Relaxed structures: amorphous Ge25Se39Te36

A learned potential made each cell by melting and quenching, and DFT then relaxed it at 0 K.

A cell of the glass, with its volume free (Ge25Se39Te36), relaxed in r2SCAN+rVV10:
100
Lattice="14.8331 0 0 0 14.8331 0 0 0 14.8331" pbc="T T T"
Se 9.403 11.094 0.228
Se 4.797 4.155 0.264
Se 8.548 5.056 0.338
Ge 14.439 13.516 0.263
Ge 8.594 13.318 0.412
Te 14.196 10.941 0.697
Ge 13.746 3.011 0.77
Se 6.285 13.168 1.042
Te 1.863 5.012 1.114
Te 7.299 7.846 1.247
Se 11.162 2.857 1.316
Ge 5.594 0.591 1.444
Ge 4.246 9.778 1.397
Ge 6.829 3.98 1.501
Ge 11.628 0.544 1.672
Te 3.015 12.051 1.675
Se 7.631 1.769 1.771
Te 13.982 5.573 1.789
Se 0.65 14.734 1.977
Se 6.414 9.957 2.369
Se 9.788 14.037 2.372
Te 2.784 8.009 2.679
Te 11.695 10.711 2.813
Se 4.098 0.732 3.351
Se 5.94 4.894 3.475
Te 13.366 0.074 3.598
Te 9.778 6.941 3.678
Te 1.147 3.823 3.758
Te 13.736 9.298 3.923
Ge 3.198 11.658 4.207
Te 11.773 5.278 4.589
Ge 7.734 5.703 4.773
Se 3.255 9.362 4.835
Te 9.654 10.891 4.882
Se 5.463 12.158 4.88
Se 7.327 0.812 5.055
Ge 5.287 14.501 5.165
Te 1.499 6.094 5.298
Se 1.463 12.843 5.323
Te 10.94 1.187 5.375
Ge 14.779 11.017 5.606
Se 6.379 7.368 5.848
Se 8.469 4.001 6.262
Ge 10.447 5.217 6.815
Ge 11.329 10.572 6.778
Se 13.087 12.21 6.771
Te 8.879 0.139 7.044
Te 14.228 5.37 6.965
Se 3.978 0.156 7.119
Te 4.51 3.739 7.117
Se 14.442 1.376 7.244
Se 12.221 8.397 7.181
Se 0.809 9.452 7.19
Ge 12.119 1.805 7.639
Ge 5.691 5.974 7.634
Te 6.612 10.404 7.776
Te 9.928 7.446 8.056
Se 11.748 4.057 8.445
Te 4.118 11.052 8.593
Se 10.314 11.209 8.831
Ge 4.737 13.553 8.924
Se 7.612 5.681 9.086
Ge 14.46 10.212 9.114
Te 0.914 4.755 9.225
Se 4.365 7.239 9.214
Te 0.503 1.94 9.526
Te 5.162 2.892 9.624
Te 11.176 0.476 9.708
Te 7.266 13.753 9.678
Se 0.91 12.079 9.911
Se 7.564 9.508 9.995
Ge 12.143 10.424 10.157
Te 9.172 2.304 10.319
Ge 6.484 7.41 10.287
Te 0.795 8.286 10.513
Te 13.325 6.721 10.617
Te 3.478 14.629 10.931
Te 3.428 4.229 11.479
Se 11.657 8.526 11.542
Te 10.174 4.289 11.889
Te 12.188 12.383 11.852
Ge 14.747 12.015 12.061
Ge 6.824 14.657 12.136
Se 6.688 6.699 12.51
Se 6.405 2.139 12.617
Se 4.838 13.438 12.749
Te 8.288 10.565 12.816
Te 2.309 2.297 13.101
Ge 14.179 5.835 13.114
Se 9.013 14.355 13.127
Se 13.755 3.532 13.181
Se 0.978 13.802 13.191
Se 0.285 9.998 13.259
Te 1.792 6.585 13.422
Ge 6.64 8.731 13.743
Se 4.363 9.46 13.875
Ge 9.293 2.901 14.094
Ge 4.655 1.899 14.282
Se 12.47 14.704 14.408
Se 12.903 7.036 14.71

A cell of the glass, with its volume free (Ge25Se39Te36), relaxed in r2SCAN+rVV10:
100
Lattice="14.8906 0 0 0 14.8906 0 0 0 14.8906" pbc="T T T"
Te 10.492 5.458 0.164
Se 9.905 14.876 0.339
Te 2.283 10.292 0.533
Te 13.34 8.697 0.87
Se 9.456 10.566 1.102
Te 5.187 4.788 1.225
Ge 8.195 8.482 1.165
Te 5.644 8.981 1.336
Te 11.828 3.334 1.462
Se 12.467 12.491 1.556
Te 2.552 5.578 1.724
Se 1.283 13.591 1.717
Ge 11.574 10.353 2.081
Se 6.216 12.586 2.105
Ge 0.408 10.003 2.288
Se 7.321 1.114 2.36
Se 13.09 6.71 2.418
Se 3.471 1.642 2.514
Ge 14.51 12.283 2.789
Se 14.729 1.773 2.933
Se 8.858 6.927 2.887
Ge 5.923 10.608 3.33
Ge 1.681 0.354 3.438
Te 10.945 0.64 3.646
Ge 7.253 14.034 3.664
Ge 5.487 1.605 3.782
Te 9.668 13.185 4.222
Te 2.387 4.773 4.426
Ge 13.274 8.026 4.418
Te 0.895 8.668 4.437
Se 11.734 9.862 4.414
Se 5.967 3.844 4.49
Te 14.71 3.837 4.479
Se 9.948 4.484 4.687
Se 7.871 10.331 4.673
Ge 7.876 7.958 4.806
Se 4.09 10.808 4.839
Se 5.604 7.25 5.079
Te 14.298 13.092 5.271
Se 5.597 14.688 5.325
Se 1.75 14.054 5.509
Te 12.075 1.319 6.083
Se 12.996 6.628 6.294
Ge 10.663 5.986 6.376
Ge 4.812 9.112 6.363
Ge 10.135 2.966 6.537
Ge 6.495 3.22 6.732
Se 9.2 7.79 6.803
Se 8.242 1.604 6.877
Se 4.457 2.258 7.532
Te 1.625 5.028 7.623
Te 8.327 12.536 7.62
Te 0.303 2.552 7.996
Te 2.823 8.644 7.955
Se 6.407 9.759 8.009
Se 10.683 4.527 8.25
Se 6.626 5.084 8.199
Te 10.622 13.703 8.583
Se 14.053 9.417 9.107
Te 3.43 14.509 9.051
Te 14.314 13.422 9.152
Ge 4.847 3.858 9.254
Se 6.762 13.469 9.376
Ge 11.908 7.942 9.476
Ge 4.807 9.006 9.634
Se 2.955 5.238 9.761
Se 13.359 5.933 9.85
Te 1.792 1.629 10.089
Ge 13.331 11.242 10.347
Te 1.93 12.454 10.25
Te 10.748 11.607 10.418
Se 13.11 0.118 10.747
Se 5.823 7.225 10.838
Se 5.492 2.468 11.067
Ge 6.498 12.087 11.331
Se 8.472 5.014 11.428
Te 4.165 10.799 11.513
Te 0.886 8.489 11.678
Se 7.989 10.354 11.797
Ge 13.562 6.965 11.933
Se 11.627 8.313 11.969
Se 11.038 2.38 12.383
Ge 6.505 4.084 12.465
Te 1.184 4.311 12.511
Te 14.266 11.499 12.775
Ge 12.825 13.706 12.813
Ge 6.384 8.699 12.912
Te 2.13 0.091 13.004
Te 6.494 14.135 12.969
Te 10.257 13.245 13.129
Ge 9.442 3.876 13.25
Te 4.872 5.838 13.512
Te 13.709 5.15 13.807
Se 8.438 7.474 13.945
Se 7.521 2.819 14.206
Te 1.947 7.827 14.195
Te 4.172 13.733 14.349
Se 13.635 0.402 14.402
Te 2.094 2.548 14.412
Ge 11.548 1.511 14.53

A cell of the glass, with its volume free (Ge25Se39Te36), relaxed in r2SCAN+rVV10:
100
Lattice="14.82 0 0 0 14.82 0 0 0 14.82" pbc="T T T"
Se 1.065 1.839 0.143
Ge 5.19 1.056 0.349
Te 9.927 6.234 0.325
Ge 7.465 7.17 0.383
Ge 1.265 4.155 0.596
Te 10.956 11.217 1.029
Te 7.203 2.576 1.149
Te 4.015 11.775 1.072
Te 12.657 9.126 1.632
Te 14.011 5.255 1.719
Se 0.936 7.305 1.661
Se 3.21 4.592 1.911
Te 12.448 2.509 2.143
Ge 0.001 1.272 2.201
Te 14.584 13.524 2.177
Se 3.885 0.519 2.295
Te 6.137 6.701 2.566
Te 9.852 4.834 2.815
Te 3.6 9.522 2.774
Ge 3.231 2.621 3.205
Te 7.186 14.646 3.312
Se 9.138 8.934 3.482
Te 9.889 14.167 3.591
Ge 8.363 6.741 3.836
Te 1.084 9.835 3.844
Se 1.076 2.167 4.144
Te 6.365 12.158 4.199
Te 11.572 8.919 4.254
Te 12.026 5.523 4.849
Te 13.726 13.013 4.817
Ge 0.971 6.839 5.077
Te 4.834 3.122 5.19
Se 3.437 7.185 5.447
Te 12.614 2.923 5.537
Te 1.253 11.881 5.749
Se 6.47 9.34 5.76
Se 7.937 5.899 6.06
Te 9.952 13.192 6.261
Ge 3.521 5.03 6.352
Ge 7.348 12.898 6.519
Se 1.128 4.641 6.749
Se 14.198 8.052 6.669
Se 6.231 0.179 6.769
Te 9.887 2.811 6.924
Ge 8.037 8.108 7.083
Se 10.289 8.576 7.189
Ge 10.481 5.869 7.326
Te 13.15 11.346 7.704
Se 12.668 0.438 7.896
Ge 5.737 9.828 7.963
Se 3.395 9.636 8.109
Te 7.288 3.368 8.276
Se 3.325 13.267 8.329
Te 1.778 1.624 8.54
Se 12.973 4.956 8.569
Se 4.234 5.079 8.638
Se 6.907 11.791 8.619
Ge 13.949 7.155 8.827
Ge 6.918 0.885 8.903
Ge 10.707 1.347 8.93
Ge 1.902 5.098 9.032
Te 10.722 11.503 9.006
Se 6.858 8.069 9.144
Te 13.976 13.672 9.544
Ge 3.068 11.376 9.696
Se 8.942 14.788 9.786
Se 12.376 8.551 9.915
Ge 3.317 0.172 9.999
Se 1.172 7.124 10.018
Se 9.612 5.903 10.085
Se 1.116 3.296 10.339
Ge 11.595 4.69 10.528
Ge 7.404 4.784 10.677
Se 5.488 0.752 10.789
Se 1.013 10.857 10.795
Se 11.493 2.376 10.96
Te 11.779 12.952 11.226
Se 4.561 11.36 11.548
Te 14.712 0.448 11.932
Ge 12.339 7.745 12.135
Se 2.278 14.391 12.064
Se 8.086 2.995 12.183
Te 8.883 12.087 12.283
Se 12.713 5.432 12.489
Se 9.982 8.153 12.688
Ge 2.553 10.653 12.651
Se 3.151 8.434 13.235
Se 1.534 5.255 13.306
Te 5.907 6.196 13.389
Te 14.044 9.173 13.423
Se 4.28 2.59 13.568
Ge 6.427 3.652 13.736
Ge 9.46 10.135 13.976
Ge 1.166 7.474 14.124
Se 5.556 13.831 14.166
Te 11.791 2.236 14.294
Te 8.717 13.947 14.337
Se 1.831 11.866 14.58
Te 11.504 14.308 14.608
Se 7.286 9.519 14.782

A cell of the glass, with its volume free (Ge25Se39Te36), relaxed in r2SCAN+rVV10:
100
Lattice="14.8277 0 0 0 14.8277 0 0 0 14.8277" pbc="T T T"
Se 3.752 4.547 0.08
Te 14.351 0.998 0.235
Te 8.336 5.982 0.492
Ge 5.151 9.683 0.644
Se 0.002 3.464 0.72
Te 3.57 13.743 0.694
Te 2.61 10.362 0.858
Te 5.195 0.973 1.465
Te 1.004 6.542 1.55
Te 11.934 8.753 1.555
Ge 1.314 14.664 1.809
Se 7.487 3.909 1.945
Te 11.269 3.526 1.977
Te 9.39 7.813 2.218
Ge 7.179 11.381 2.367
Se 10.093 14.707 2.463
Se 5.839 9.51 2.939
Se 0.331 12.748 2.89
Se 9.458 11.142 3.021
Se 4.441 6.492 3.103
Te 14.057 7.923 3.115
Ge 6.211 4.952 3.622
Se 6.728 13.378 3.592
Se 1.842 1.081 3.814
Ge 10.746 1.723 3.762
Se 11.534 5.135 3.915
Ge 9.073 13.266 4.047
Te 13.123 1.217 4.658
Se 12.378 11.665 4.708
Ge 1.481 13.728 4.735
Se 4.85 3.447 4.898
Te 1.964 9.556 4.876
Se 3.764 13.149 4.906
Se 1.21 5.119 5.111
Ge 3.577 5.472 5.072
Se 7.657 6.202 5.056
Ge 9.565 4.777 5.229
Se 9.053 2.452 5.298
Ge 12.956 13.732 5.814
Ge 3.802 11.037 6.001
Te 6.187 10.179 6.081
Se 9.94 9.095 6.2
Se 9.112 13.814 6.367
Se 13.345 8.427 6.72
Ge 11.947 10.368 6.697
Se 0.308 13.44 6.779
Te 4.169 6.845 7.214
Se 10.626 5.268 7.303
Te 0.996 8.594 7.291
Te 4.878 0.558 7.387
Se 0.742 2.132 7.421
Ge 1.214 4.447 7.402
Ge 11.268 13.795 7.546
Se 6.86 4.02 7.941
Ge 9.953 7.439 7.928
Se 3.324 4.768 8.464
Te 3.145 11.507 8.551
Se 7.711 7.621 8.721
Te 7.21 11.525 8.682
Se 14.365 5.475 8.786
Te 11.723 11.667 8.937
Ge 5.104 13.255 8.9
Te 11.896 1.018 9.023
Ge 6.143 2.064 9.12
Ge 5.221 9.613 9.272
Ge 7.343 5.51 9.746
Se 11.45 7.71 9.751
Te 8.296 0.897 9.897
Te 1.471 1.969 9.864
Ge 0.053 4.064 10.639
Se 4.849 2.972 10.912
Se 9.187 4.582 10.917
Se 13.96 9.282 10.883
Se 8.262 11.926 11.111
Se 5.483 6.07 11.154
Te 1.417 10.18 11.414
Te 4.757 13.788 11.413
Ge 10.27 6.594 11.522
Te 12.025 14.575 11.496
Ge 7.348 14.018 11.623
Se 5.086 10.032 11.709
Te 0.84 12.859 11.737
Te 12.694 3.389 11.906
Se 1.406 5.331 12.142
Ge 6.188 8.037 12.298
Se 6.316 2.488 12.69
Te 8.771 8.271 12.891
Te 10.305 1.307 13.095
Te 12.193 5.789 13.124
Se 2.47 1.596 13.215
Te 10.869 11.101 13.239
Te 12.777 9.173 13.259
Ge 1.745 3.765 13.918
Te 8.395 14.423 14.01
Ge 4.502 2.386 14.242
Te 1.486 8.297 14.282
Te 14.82 12.307 14.342
Se 5.22 7.573 14.428
Te 12.241 13.096 14.696
Se 6.755 11.363 14.819

A cell of the glass, with its volume free (Ge25Se39Te36), relaxed in r2SCAN+rVV10:
100
Lattice="14.7288 0 0 0 14.7288 0 0 0 14.7288" pbc="T T T"
Te 2.752 12.821 0.147
Se 8.345 7.872 0.512
Ge 3.12 10.093 0.464
Te 4.54 3.301 0.574
Te 11.063 4.977 0.659
Se 12.773 0.183 0.794
Ge 7.902 10.178 0.766
Ge 12.005 7.416 0.957
Ge 8.541 13.61 1.074
Se 14.367 7.409 1.399
Te 14.152 12.784 1.515
Se 6.264 13.587 1.679
Te 1.059 1.891 2.124
Te 3.803 1.913 2.829
Te 7.836 5.431 2.771
Te 5.366 6.682 2.879
Se 11.692 10.574 2.919
Te 7.6 2.723 3.006
Se 3.443 9.868 2.953
Se 7.699 10.331 3.108
Se 9.67 13.856 3.15
Te 0.941 10.129 3.325
Ge 0.33 14.422 3.331
Te 11.251 8.097 3.368
Te 13.138 4.726 3.609
Ge 9.65 11.545 3.733
Te 11.695 2.451 3.94
Se 2.287 13.676 4.482
Te 3.063 4.591 4.651
Te 13.096 0.291 5.027
Te 5.742 13.015 5.053
Ge 5.19 7.213 5.45
Ge 1.351 11.673 5.401
Te 8.04 2.001 5.62
Te 1.177 2.754 5.603
Se 6.027 9.42 5.676
Te 5.513 0.897 6.032
Te 13.884 6.154 6.012
Te 2.682 7.085 6.031
Se 9.631 11.351 6.117
Te 13.354 9.271 6.287
Se 6.551 5.457 6.446
Se 10.011 5.015 6.513
Te 13.847 12.069 6.655
Se 2.89 10.532 6.844
Te 10.007 13.747 6.889
Ge 4.382 12.379 7.185
Ge 12.045 5.415 7.683
Ge 8.426 6.307 7.684
Se 9.125 8.572 7.662
Ge 6.917 9.427 7.851
Te 2.929 14.461 7.944
Te 4.196 3.792 7.99
Te 12.813 2.972 8.114
Te 1.561 2.795 8.404
Se 10.479 2.002 8.75
Ge 8.086 13.895 8.774
Ge 6.592 1.305 8.907
Ge 13.287 8.817 8.872
Te 6.303 11.715 9.081
Se 5.552 7.956 9.15
Se 13.344 14.335 9.376
Se 11.871 6.954 9.487
Se 0.74 8.182 9.639
Se 8.351 5.437 9.913
Se 12.063 10.524 10.012
Te 4.574 14.653 10.152
Ge 11.333 0.453 10.377
Se 1.143 12.005 10.438
Se 2.75 5.83 10.636
Ge 13.533 12.321 10.599
Te 4.69 4.062 10.668
Ge 7.109 7.285 10.8
Te 9.593 13.338 10.912
Te 7.707 2.277 11.238
Ge 1.303 9.809 11.266
Se 8.679 8.984 11.418
Se 3.62 9.601 11.692
Se 12 1.828 12.201
Te 1.463 2.805 12.182
Ge 3.691 7.267 12.259
Se 13.981 5.912 12.546
Se 6.524 13.294 12.564
Se 1.015 0.378 12.832
Te 10.049 5.237 12.793
Se 5.933 6.666 12.786
Se 12.711 12.676 12.792
Ge 13.397 0.197 13.221
Ge 7.012 0.808 13.207
Ge 9.606 7.763 13.236
Se 0.186 9.692 13.352
Se 4.725 1.362 13.715
Se 11.654 8.822 13.79
Ge 0.5 7.393 13.919
Te 14.436 3.935 14.062
Se 2.753 6.756 14.392
Se 5.734 10.251 14.408
Se 9.374 11.742 14.538
Ge 5.25 12.642 14.486
Se 8.968 0.872 14.6

A cell of the glass, with its volume free (Ge25Se39Te36), relaxed in r2SCAN+rVV10:
100
Lattice="14.9042 0 0 0 14.9042 0 0 0 14.9042" pbc="T T T"
Te 14.185 12.029 0.033
Ge 5.6 13.377 0.014
Te 14.135 1.932 0.154
Te 14.321 7.957 0.237
Ge 0.21 4.602 0.28
Se 6.7 8.508 0.349
Te 10.812 10.83 1.057
Te 3.358 6.364 1.313
Se 4.499 11.788 1.405
Te 5.163 0.638 1.577
Te 9.158 6.495 1.765
Ge 7.459 4.489 2.001
Te 2.416 8.8 2.049
Te 8.552 2.148 2.211
Se 1.234 13.837 2.486
Te 11.465 8.621 2.642
Ge 3.624 13.628 2.631
Se 8.679 14.03 2.599
Te 12.175 3.572 2.84
Te 14.646 4.647 3.427
Te 14.004 9.434 3.599
Se 5.755 4.882 3.721
Te 5.939 9.052 3.765
Te 11.761 12.42 3.879
Te 10.451 5.442 3.953
Ge 3.513 8.605 4.44
Se 2.68 1.752 4.487
Ge 0.998 0.041 4.583
Ge 9.607 13.642 4.636
Te 9.477 9.924 4.801
Se 13.694 0.815 4.906
Se 6.388 1.12 4.906
Se 4.246 13.139 4.881
Ge 6.363 3.426 5.476
Se 2.818 6.596 5.55
Te 7.762 7.855 5.551
Ge 4.259 0.467 5.752
Te 13.104 10.709 5.841
Se 2.52 10.176 5.949
Te 7.842 12.1 5.934
Se 9.951 0.631 6.05
Te 14.679 4.432 6.292
Se 1.186 13.603 6.525
Te 12.074 3.6 6.678
Se 8.285 3.982 6.809
Te 14.085 8.023 7.048
Ge 1.815 8.187 7.038
Ge 14.089 14.795 7.104
Se 4.725 3.84 7.184
Te 10.53 7.412 7.22
Ge 1.483 2.442 7.746
Se 12.453 13.303 7.988
Ge 10.332 14.438 8.099
Te 4.357 0.628 8.431
Ge 6.641 4.575 8.416
Te 8.745 12.392 8.549
Te 11.342 5.209 8.746
Se 14.422 1.433 8.818
Se 6.616 6.895 8.956
Se 2.681 7.753 9.229
Se 0.494 11.034 9.308
Ge 13.916 9.155 9.4
Se 11.89 10.408 9.45
Te 4.434 11.293 9.424
Se 1.988 4.151 9.502
Se 9.846 1.24 9.673
Te 10.122 8.621 9.662
Te 2.945 13.616 9.706
Ge 2.391 9.905 10.169
Se 6.778 3.698 10.615
Ge 6.618 6.021 11.175
Te 13.964 7.304 11.199
Se 13.493 3.768 11.324
Ge 0.947 3.36 11.428
Se 6.47 14.001 11.414
Se 9.968 12.562 11.505
Se 1.197 1.019 11.664
Se 6.9 10.104 11.716
Ge 10.16 0.069 11.788
Se 12.547 14.838 12.058
Se 8.587 6.584 12.345
Se 4.683 6.845 12.259
Ge 7.755 12.241 12.322
Se 2.244 9.673 12.564
Se 13.487 11.115 12.691
Ge 12.687 2.137 12.848
Ge 14.82 9.108 12.836
Se 4.564 13.54 12.754
Se 1.935 4.445 13.333
Ge 8.077 8.719 13.304
Te 10.46 3.333 13.377
Te 10.573 9.322 13.615
Te 1.655 13.134 13.922
Ge 1.431 0.832 14.005
Te 9.12 1.046 14.079
Se 13.297 5.878 14.079
Ge 5.363 6.66 14.563
Se 7.851 12.613 14.684
Te 3.43 2.358 14.81
Se 6.301 4.488 14.773
